Relaxed surfaces of Pr3SbO7 (Cmcm)

Miller indices refer to the conventional cell with roughly a = 11.0 Å, b = 7.6 Å, c = 7.7 Å. A slab's termination, or an adsorbate's site, needn't be the most stable one. Unless it was free, the lattice is the bulk crystal's, which may come from another functional.

A (101) slab (42 O, 18 Pr and 6 Sb atoms), relaxed in r2SCAN with the first 24 atoms held:
66
Lattice="7.5949 0 0 0 13.477 0 0 0 25.0494" pbc="T T F"
O 3.206 5.522 10.943
O 0.592 12.261 10.943
O 6.196 0.867 11.515
O 5.197 7.606 11.515
O 0.166 4.332 11.774
O 3.631 11.07 11.774
O 1.399 1.173 11.953
O 2.398 7.912 11.953
Pr 2.247 3.474 12.373
Pr 1.55 10.213 12.373
Pr 0 6.627 12.525
Sb 3.797 6.627 12.525
Sb 0 13.365 12.525
Pr 3.797 13.365 12.525
Pr 6.045 3.04 12.676
Pr 5.348 9.779 12.676
O 5.197 5.341 13.096
O 6.196 12.08 13.096
O 3.964 2.183 13.275
O 7.429 8.921 13.275
O 2.398 5.647 13.534
O 1.399 12.386 13.534
O 7.003 0.992 14.106
O 4.389 7.731 14.106
O 3.824 2.552 8.222
O 1.489 12.15 8.429
O 2.275 5.308 8.48
O 7.488 2.202 8.723
O 3.9 8.873 8.733
O 6.112 12.271 8.683
O 5.212 5.474 8.792
Pr 5.498 1.2 9.208
Sb 3.747 4.221 9.278
Pr 5.803 7.759 9.284
Pr 1.775 1.034 9.364
Pr 0.106 4.385 9.421
Pr 3.69 11.127 9.403
Sb 0.024 11.266 9.379
Pr 2.274 7.452 9.573
O 1.38 9.856 9.827
O 2.177 3.237 10.112
O 0.138 6.772 10.1
O 3.69 13.427 10.118
O 6.272 10.035 10.166
O 5.047 3.319 10.513
O 2.548 9.934 14.536
O 1.323 3.218 14.884
O 7.457 6.481 14.95
O 5.417 10.016 14.937
O 3.905 13.303 14.931
O 6.214 3.397 15.223
Pr 5.321 5.801 15.477
Pr 3.905 2.127 15.647
Pr 7.489 8.868 15.628
Sb 7.571 1.987 15.67
Pr 5.82 12.219 15.685
Pr 1.792 5.494 15.765
Sb 3.847 9.032 15.771
Pr 2.096 12.053 15.842
O 3.695 4.38 16.317
O 2.383 7.779 16.257
O 0.107 11.051 16.326
O 1.483 0.982 16.367
O 6.106 1.103 16.62
O 5.32 7.945 16.57
O 3.771 10.701 16.827

A (101) slab with H added as an adsorbate (1 H, 42 O, 18 Pr and 6 Sb atoms, net moment 1 μB), relaxed in r2SCAN with the first 43 atoms held:
67
Lattice="7.5949 0 0 0 13.477 0 0 0 25.0494" pbc="T T F"
O 3.824 2.552 6.972
O 2.275 5.308 7.23
O 1.489 12.15 7.179
O 6.112 12.271 7.433
O 7.488 2.202 7.473
O 5.212 5.474 7.542
O 3.9 8.873 7.483
Pr 5.498 1.2 7.958
Sb 3.747 4.221 8.028
Pr 5.803 7.759 8.034
Pr 1.775 1.034 8.114
Sb 0.024 11.266 8.129
Pr 0.106 4.385 8.171
Pr 3.69 11.127 8.153
Pr 2.274 7.452 8.323
O 1.38 9.856 8.577
O 0.138 6.772 8.85
O 2.177 3.237 8.862
O 6.272 10.035 8.916
O 3.69 13.427 8.868
O 5.047 3.319 9.263
O 3.206 5.522 9.693
O 0.592 12.261 9.693
O 6.196 0.867 10.265
O 5.197 7.606 10.265
O 0.166 4.332 10.524
O 3.631 11.07 10.524
O 1.399 1.173 10.703
O 2.398 7.912 10.703
Pr 2.247 3.474 11.123
Pr 1.55 10.213 11.123
Pr 0 6.627 11.275
Sb 3.797 6.627 11.275
Sb 0 13.365 11.275
Pr 3.797 13.365 11.275
Pr 6.045 3.04 11.426
Pr 5.348 9.779 11.426
O 5.197 5.341 11.846
O 6.196 12.08 11.846
O 3.964 2.183 12.025
O 7.429 8.921 12.025
O 2.398 5.647 12.284
O 1.399 12.386 12.284
O 4.39 7.73 12.807
O 7.029 0.974 12.876
O 2.534 9.913 13.33
O 1.307 3.18 13.419
O 7.392 6.465 13.697
O 3.956 13.174 13.667
O 5.269 10.075 13.782
O 6.095 3.4 13.866
Pr 5.264 5.674 14.213
Pr 6.071 12.431 14.227
Pr 3.907 2.074 14.375
Pr 7.402 8.832 14.389
Sb 3.791 8.852 14.428
Sb 7.579 2.085 14.532
Pr 1.676 5.32 14.483
Pr 2.117 12.04 14.566
O 2.351 7.624 14.922
O 1.488 0.823 14.971
O 0.122 11.014 15.049
O 3.617 4.306 15.093
O 5.99 1.069 15.312
O 5.266 7.883 15.32
O 3.443 10.297 15.869
H 3.589 9.965 16.759

A (101) slab with H added as an adsorbate (1 H, 42 O, 18 Pr and 6 Sb atoms, net moment 1 μB), relaxed in r2SCAN with the first 43 atoms held:
67
Lattice="7.5949 0 0 0 13.477 0 0 0 25.0494" pbc="T T F"
O 3.824 2.552 6.972
O 2.275 5.308 7.23
O 1.489 12.15 7.179
O 6.112 12.271 7.433
O 7.488 2.202 7.473
O 5.212 5.474 7.542
O 3.9 8.873 7.483
Pr 5.498 1.2 7.958
Sb 3.747 4.221 8.028
Pr 5.803 7.759 8.034
Pr 1.775 1.034 8.114
Sb 0.024 11.266 8.129
Pr 0.106 4.385 8.171
Pr 3.69 11.127 8.153
Pr 2.274 7.452 8.323
O 1.38 9.856 8.577
O 0.138 6.772 8.85
O 2.177 3.237 8.862
O 6.272 10.035 8.916
O 3.69 13.427 8.868
O 5.047 3.319 9.263
O 3.206 5.522 9.693
O 0.592 12.261 9.693
O 6.196 0.867 10.265
O 5.197 7.606 10.265
O 0.166 4.332 10.524
O 3.631 11.07 10.524
O 1.399 1.173 10.703
O 2.398 7.912 10.703
Pr 2.247 3.474 11.123
Pr 1.55 10.213 11.123
Pr 0 6.627 11.275
Sb 3.797 6.627 11.275
Sb 0 13.365 11.275
Pr 3.797 13.365 11.275
Pr 6.045 3.04 11.426
Pr 5.348 9.779 11.426
O 5.197 5.341 11.846
O 6.196 12.08 11.846
O 3.964 2.183 12.025
O 7.429 8.921 12.025
O 2.398 5.647 12.284
O 1.399 12.386 12.284
O 4.362 7.69 12.846
O 7.032 0.956 12.952
O 2.582 9.911 13.249
O 1.424 3.206 13.481
O 3.932 13.252 13.636
O 7.434 6.45 13.7
O 5.406 10.006 13.698
O 6.164 3.362 13.904
Pr 5.302 5.747 14.216
Pr 3.757 2.103 14.345
Pr 5.903 12.219 14.3
Pr 7.458 8.836 14.39
Sb 0.095 2.111 14.451
Pr 1.784 5.49 14.506
Sb 3.831 8.987 14.515
Pr 2.144 11.993 14.585
O 1.591 0.914 15.031
O 2.353 7.745 14.982
O 3.662 4.344 15.096
O 0.125 11.023 15.064
O 5.306 7.898 15.301
O 5.808 0.941 15.542
O 3.699 10.583 15.629
H 6.012 1.071 16.473

A (101) slab (42 O, 18 Pr and 6 Sb atoms), relaxed in r2SCAN with the first 43 atoms held:
66
Lattice="7.5949 0 0 0 13.477 0 0 0 25.0494" pbc="T T F"
O 3.824 2.552 6.972
O 2.275 5.308 7.23
O 1.489 12.15 7.179
O 6.112 12.271 7.433
O 7.488 2.202 7.473
O 5.212 5.474 7.542
O 3.9 8.873 7.483
Pr 5.498 1.2 7.958
Sb 3.747 4.221 8.028
Pr 5.803 7.759 8.034
Pr 1.775 1.034 8.114
Sb 0.024 11.266 8.129
Pr 0.106 4.385 8.171
Pr 3.69 11.127 8.153
Pr 2.274 7.452 8.323
O 1.38 9.856 8.577
O 0.138 6.772 8.85
O 2.177 3.237 8.862
O 6.272 10.035 8.916
O 3.69 13.427 8.868
O 5.047 3.319 9.263
O 3.206 5.522 9.693
O 0.592 12.261 9.693
O 6.196 0.867 10.265
O 5.197 7.606 10.265
O 0.166 4.332 10.524
O 3.631 11.07 10.524
O 1.399 1.173 10.703
O 2.398 7.912 10.703
Pr 2.247 3.474 11.123
Pr 1.55 10.213 11.123
Pr 0 6.627 11.275
Sb 3.797 6.627 11.275
Sb 0 13.365 11.275
Pr 3.797 13.365 11.275
Pr 6.045 3.04 11.426
Pr 5.348 9.779 11.426
O 5.197 5.341 11.846
O 6.196 12.08 11.846
O 3.964 2.183 12.025
O 7.429 8.921 12.025
O 2.398 5.647 12.284
O 1.399 12.386 12.284
O 7.06 1.115 12.739
O 4.33 7.69 12.857
O 2.515 9.922 13.305
O 1.342 3.217 13.665
O 7.455 6.478 13.702
O 5.398 9.972 13.684
O 3.891 13.287 13.691
O 6.218 3.392 13.996
Pr 5.322 5.78 14.224
Sb 7.57 1.97 14.394
Pr 3.889 2.114 14.382
Pr 7.498 8.852 14.372
Pr 1.794 5.483 14.511
Sb 3.822 9.01 14.519
Pr 2.043 12.056 14.573
Pr 5.703 12.124 14.58
O 2.341 7.796 15.034
O 1.471 0.959 15.1
O 3.695 4.372 15.076
O 0.072 11.033 15.1
O 6.111 1.043 15.307
O 5.286 7.925 15.322
O 3.781 10.719 15.56

A (101) slab (42 O, 18 Pr and 6 Sb atoms), relaxed in HSE06+D4 with the first 43 atoms held:
66
Lattice="7.5949 0 0 0 13.477 0 0 0 25.0494" pbc="T T F"
O 3.824 2.552 6.972
O 2.275 5.308 7.23
O 1.489 12.15 7.179
O 6.112 12.271 7.433
O 7.488 2.202 7.473
O 5.212 5.474 7.542
O 3.9 8.873 7.483
Pr 5.498 1.2 7.958
Sb 3.747 4.221 8.028
Pr 5.803 7.759 8.034
Pr 1.775 1.034 8.114
Sb 0.024 11.266 8.129
Pr 0.106 4.385 8.171
Pr 3.69 11.127 8.153
Pr 2.274 7.452 8.323
O 1.38 9.856 8.577
O 0.138 6.772 8.85
O 2.177 3.237 8.862
O 6.272 10.035 8.916
O 3.69 13.427 8.868
O 5.047 3.319 9.263
O 3.206 5.522 9.693
O 0.592 12.261 9.693
O 6.196 0.867 10.265
O 5.197 7.606 10.265
O 0.166 4.332 10.524
O 3.631 11.07 10.524
O 1.399 1.173 10.703
O 2.398 7.912 10.703
Pr 2.247 3.474 11.123
Pr 1.55 10.213 11.123
Pr 0 6.627 11.275
Sb 3.797 6.627 11.275
Sb 0 13.365 11.275
Pr 3.797 13.365 11.275
Pr 6.045 3.04 11.426
Pr 5.348 9.779 11.426
O 5.197 5.341 11.846
O 6.196 12.08 11.846
O 3.964 2.183 12.025
O 7.429 8.921 12.025
O 2.398 5.647 12.284
O 1.399 12.386 12.284
O 7.06 1.122 12.713
O 4.33 7.686 12.842
O 2.525 9.921 13.277
O 1.326 3.224 13.653
O 7.459 6.473 13.686
O 5.393 9.965 13.665
O 3.888 13.282 13.673
O 6.224 3.381 13.973
Pr 5.329 5.779 14.198
Pr 7.485 8.848 14.348
Sb 7.569 1.965 14.36
Pr 3.896 2.111 14.357
Pr 1.801 5.488 14.483
Sb 3.818 9.004 14.489
Pr 2.044 12.048 14.542
Pr 5.702 12.117 14.533
O 3.698 4.374 15.02
O 2.341 7.798 14.998
O 0.069 11.031 15.041
O 1.464 0.956 15.056
O 6.115 1.039 15.263
O 5.276 7.922 15.286
O 3.778 10.71 15.515

A (101) slab with H added as an adsorbate (1 H, 42 O, 18 Pr and 6 Sb atoms, net moment 1 μB), relaxed in HSE06+D4 with the first 43 atoms held:
67
Lattice="7.5949 0 0 0 13.477 0 0 0 25.0494" pbc="T T F"
O 3.824 2.552 6.972
O 2.275 5.308 7.23
O 1.489 12.15 7.179
O 6.112 12.271 7.433
O 7.488 2.202 7.473
O 5.212 5.474 7.542
O 3.9 8.873 7.483
Pr 5.498 1.2 7.958
Sb 3.747 4.221 8.028
Pr 5.803 7.759 8.034
Pr 1.775 1.034 8.114
Sb 0.024 11.266 8.129
Pr 0.106 4.385 8.171
Pr 3.69 11.127 8.153
Pr 2.274 7.452 8.323
O 1.38 9.856 8.577
O 0.138 6.772 8.85
O 2.177 3.237 8.862
O 6.272 10.035 8.916
O 3.69 13.427 8.868
O 5.047 3.319 9.263
O 3.206 5.522 9.693
O 0.592 12.261 9.693
O 6.196 0.867 10.265
O 5.197 7.606 10.265
O 0.166 4.332 10.524
O 3.631 11.07 10.524
O 1.399 1.173 10.703
O 2.398 7.912 10.703
Pr 2.247 3.474 11.123
Pr 1.55 10.213 11.123
Pr 0 6.627 11.275
Sb 3.797 6.627 11.275
Sb 0 13.365 11.275
Pr 3.797 13.365 11.275
Pr 6.045 3.04 11.426
Pr 5.348 9.779 11.426
O 5.197 5.341 11.846
O 6.196 12.08 11.846
O 3.964 2.183 12.025
O 7.429 8.921 12.025
O 2.398 5.647 12.284
O 1.399 12.386 12.284
O 4.391 7.729 12.789
O 7.027 0.971 12.856
O 2.549 9.915 13.3
O 1.293 3.19 13.403
O 3.955 13.171 13.65
O 7.399 6.461 13.681
O 6.103 3.392 13.843
O 5.265 10.066 13.761
Pr 5.278 5.667 14.187
Pr 6.063 12.427 14.202
Pr 3.92 2.074 14.35
Sb 3.788 8.849 14.397
Pr 7.385 8.831 14.364
Sb 7.581 2.074 14.497
Pr 1.689 5.325 14.452
Pr 2.111 12.039 14.528
O 1.486 0.822 14.931
O 2.353 7.629 14.886
O 3.625 4.309 15.041
O 0.119 11.013 14.991
O 5.996 1.064 15.272
O 5.257 7.879 15.279
O 3.437 10.289 15.827
H 3.568 9.963 16.718
